Relaxed structures: In0.3125Al0.125Ga0.5625As/In0.75Al0.25As on In0.25Al0.75As(001)

Each layer is strained to the substrate's lattice, and an alloy is one quasirandom cell.

Bulk In0.3125Al0.125Ga0.5625As, strained in its (001) plane (2 Al, 16 As, 9 Ga and 5 In atoms), relaxed in r2SCAN+rVV10:
32
Lattice="8.1614 0 0 0 8.1614 0 0 0 11.6176" pbc="T T T"
Ga 4.101 4.096 0.643
Ga 8.142 4.1 0.639
Ga 4.106 8.144 0.656
In 8.14 8.151 0.654
As 2.027 4.084 1.974
As 2.138 0.004 2.09
As 6.136 4.169 2.067
As 6.03 8.066 2.184
In 2.031 2.083 3.629
In 6.129 2.074 3.631
In 2.03 6.084 3.628
Ga 6.121 6.079 3.628
As 4.171 6.013 5.102
As 4.078 2.146 5.197
As 8.065 6.122 5.169
As 8.161 2.034 5.265
Ga 4.097 4.103 6.608
Ga 8.145 4.099 6.608
In 4.094 8.137 6.614
Al 8.144 8.14 6.62
As 2.055 4.095 7.992
As 6.107 4.083 8.014
As 1.945 8.151 8.099
As 6.213 8.16 8.12
Al 2.045 2.071 9.439
Ga 6.12 2.073 9.444
Ga 2.044 6.089 9.437
Ga 6.119 6.089 9.44
As 8.154 2.146 10.803
As 8.16 6.023 10.783
As 4.084 6.121 10.842
As 4.097 2.04 10.864

Bulk In0.75Al0.25As, strained in its (001) plane (4 Al, 16 As and 12 In atoms), relaxed in r2SCAN+rVV10:
32
Lattice="8.1614 0 0 0 8.1614 0 0 0 12.39" pbc="T T T"
In 4.094 0.023 0.744
In 8.147 0.026 0.742
Al 4.095 4.058 0.748
In 8.149 4.057 0.745
As 2.152 4.067 2.231
As 2.049 0.008 2.328
As 6.112 0.001 2.349
As 6.01 4.078 2.251
In 2.104 2.063 3.898
In 6.059 2.065 3.9
In 2.105 6.095 3.9
In 6.063 6.095 3.9
As 0 2.051 5.395
As 8.155 6.111 5.417
As 4.083 2.043 5.607
As 4.097 6.118 5.628
Al 4.1 0.014 7.002
In 8.137 0.014 7
Al 4.101 4.067 7
In 8.136 4.068 7.001
As 2.138 4.081 8.428
As 2.145 -0.001 8.45
As 6.008 0.099 8.545
As 6.017 3.982 8.524
In 2.088 2.054 10.043
Al 6.07 2.055 10.04
In 2.094 6.107 10.04
In 6.07 6.109 10.037
As 8.062 2.041 11.468
As 4.181 2.141 11.608
As 0.003 6.124 11.564
As 4.081 6.021 11.705

A superlattice of the two layers (7 Al, 48 As, 13 Ga and 28 In atoms), relaxed in r2SCAN:
96
Lattice="8.1614 0 0 0 8.1614 0 0 0 36.0115" pbc="T T T"
Ga 4.099 4.104 0.716
Ga 8.145 4.111 0.657
Ga 4.103 8.132 0.726
In 8.142 8.135 0.658
As 2.014 4.089 2.012
As 6.15 4.176 2.101
As 2.12 8.158 2.123
As 6.047 8.054 2.213
In 2.02 2.082 3.648
In 6.137 2.071 3.643
In 2.02 6.084 3.661
Ga 6.129 6.076 3.658
As 4.17 6.01 5.113
As 4.08 2.146 5.196
As 8.063 6.119 5.193
As 8.158 2.031 5.28
Ga 4.097 4.099 6.612
Ga 8.145 4.094 6.613
In 4.093 8.138 6.608
Al 8.143 8.139 6.623
As 2.051 4.091 7.985
As 6.111 4.081 8.008
As 1.943 8.149 8.086
As 6.213 8.16 8.107
Al 2.037 2.066 9.416
Ga 6.124 2.069 9.425
Ga 2.036 6.089 9.416
Ga 6.124 6.091 9.42
As 4.092 2.037 10.813
As 8.153 2.141 10.786
As 8.159 6.027 10.77
As 4.082 6.121 10.794
Ga 4.096 4.093 12.19
Ga 8.141 4.097 12.233
Ga 4.102 8.146 12.209
In 8.14 8.153 12.263
As 2.048 4.083 13.536
As 6.106 4.161 13.624
As 2.162 0.005 13.659
As 5.999 8.071 13.748
In 2.084 2.086 15.189
In 6.082 2.075 15.195
In 2.076 6.082 15.183
Ga 6.075 6.075 15.165
As 8.056 6.113 16.598
As 0.007 2.039 16.721
As 4.179 5.995 16.715
As 4.08 2.162 16.834
In 4.096 8.129 18.211
Al 4.1 4.11 18.268
In 8.148 4.113 18.269
In 8.144 8.122 18.257
As 2.155 4.129 19.733
As 6.011 4.093 19.758
As 2.063 8.121 19.81
As 6.097 8.153 19.835
In 2.108 2.062 21.327
In 6.059 2.062 21.372
In 2.111 6.104 21.436
In 6.059 6.104 21.398
As 0.012 2.053 22.842
As 8.146 6.115 22.909
As 4.072 2.045 23.058
As 4.11 6.122 23.127
Al 4.098 0.027 24.462
In 8.135 0.029 24.459
Al 4.099 4.059 24.461
In 8.135 4.058 24.462
As 2.145 0.004 25.896
As 2.139 4.079 25.88
As 6.006 0.106 25.99
As 6.014 3.979 25.975
In 2.092 2.052 27.482
Al 6.069 2.054 27.475
In 2.099 6.113 27.476
In 6.069 6.114 27.472
As 8.062 2.04 28.882
As 4.186 2.131 29.033
As 0.005 6.129 28.988
As 4.082 6.036 29.141
In 8.148 0.036 30.543
Al 4.095 4.053 30.537
In 8.15 4.053 30.536
In 4.095 0.033 30.579
As 2.153 4.034 32.002
As 6.01 4.07 32.022
As 2.033 0.038 32.142
As 6.132 0.009 32.163
In 2.089 6.074 33.625
In 2.089 2.083 33.733
In 6.082 2.085 33.692
In 6.079 6.075 33.666
As 8.143 2.152 35.245
As 0.012 6.012 35.172
As 4.074 6.118 35.319
As 4.111 2.038 35.389
